Relaxed crystal structures

AgHgF4 (I4/mcm), relaxed in r2SCAN:
{"group": "I4/mcm", "cell": {"a": 5.541, "c": 10.975}, "sites": [["Ag", "4d", 0, 0.5, 0], ["Hg", "4a", 0, 0, 0.25], ["F", "16l", 0.1962, 0.6962, 0.1306]]}

BaAg2HgF6 (Cmmm), relaxed in r2SCAN:
{"group": "Cmmm", "cell": {"a": 7.995, "b": 11.416, "c": 4.109}, "sites": [["Hg", "2a", 0, 0, 0], ["Ag", "4f", 0.25, 0.25, 0.5], ["Ba", "2b", 0.5, 0, 0], ["F", "4j", 0, 0.3581, 0.5], ["F", "8p", 0.2087, 0.124, 0]]}

Ag6TcF12 (R-3), relaxed in r2SCAN:
{"group": "R-3", "cell": {"a": 10.083, "c": 9.727}, "sites": [["Ag", "18f", 0.0378, 0.248, 0.6475], ["Tc", "3a", 0, 0, 0], ["F", "18f", 0.0183, 0.2289, 0.3962], ["F", "18f", 0.0573, 0.1809, 0.89]]}

Li2AgF4 (P21/c), relaxed in r2SCAN:
{"group": "P2_1/c", "cell": {"a": 3.032, "b": 9.37, "c": 5.836, "beta": 115.27}, "sites": [["Li", "4e", 0.2617, 0.1477, 0.528], ["Ag", "2a", 0, 0, 0], ["F", "4e", -0.0353, 0.684, 0.6978], ["F", "4e", 0.4061, 0.5635, 0.1738]]}

Ag2NiF4 (P21/c), relaxed in r2SCAN:
{"group": "P2_1/c", "cell": {"a": 7.259, "b": 5.298, "c": 5.456, "beta": 120.72}, "sites": [["Ni", "2a", 0, 0, 0], ["Ag", "4e", 0.3552, 0.0441, 0.7021], ["F", "4e", 0.07, 0.3103, 0.2418], ["F", "4e", 0.3077, 0.908, 0.2391]]}
